Relaxed point defects in Cu2GeTe3 (Imm2)

Each is one defect in a periodic cell, named by the atoms that it adds and removes. Nearby atoms may have rearranged, and its site needn't be the most stable one. Unless it was free, the lattice is the bulk crystal's, which may come from another functional.

One Te vacancy (Cu16Ge8Te23), relaxed in r2SCAN:
47
Lattice="8.5839 0 -5.9241 -17.1679 0 0 0 12.6531 0" pbc="T T T"
Ge -8.584 0 -5.81
Ge -4.288 0 -5.812
Ge 0 0 -5.811
Ge 4.288 0 -5.812
Te 0 6.327 -4.579
Te -4.304 6.327 -4.47
Te 4.304 6.327 -4.47
Te -8.584 2.191 -4.351
Te -4.306 2.199 -4.386
Te 0 2.201 -4.396
Te 4.306 2.199 -4.386
Te -8.584 10.462 -4.351
Te -4.306 10.454 -4.386
Te 0 10.452 -4.396
Te 4.306 10.454 -4.386
Ge -10.374 6.327 -3.175
Ge -6.793 6.327 -3.175
Cu -2.153 2.129 -3.006
Cu 2.153 2.129 -3.006
Cu -10.735 2.16 -2.959
Cu -6.433 2.16 -2.959
Cu -10.735 10.493 -2.959
Cu -6.433 10.493 -2.959
Cu -2.153 10.524 -3.006
Cu 2.153 10.524 -3.006
Ge -2.147 6.327 -2.912
Ge 2.147 6.327 -2.912
Te -10.724 0 -1.559
Te -6.444 0 -1.559
Te -2.159 0 -1.565
Te 2.159 0 -1.565
Te -10.732 4.248 -1.493
Te -6.436 4.248 -1.493
Te -10.732 8.405 -1.493
Te -6.436 8.405 -1.493
Te -14.956 4.162 -1.433
Te -2.212 4.162 -1.433
Te -14.956 8.491 -1.433
Te -2.212 8.491 -1.433
Cu 0 3.801 -0.359
Cu 0 8.852 -0.359
Cu -8.584 4.189 -0.108
Cu -8.584 8.464 -0.108
Cu -12.818 4.239 -0.011
Cu -4.35 4.239 -0.011
Cu -12.818 8.414 -0.011
Cu -4.35 8.414 -0.011
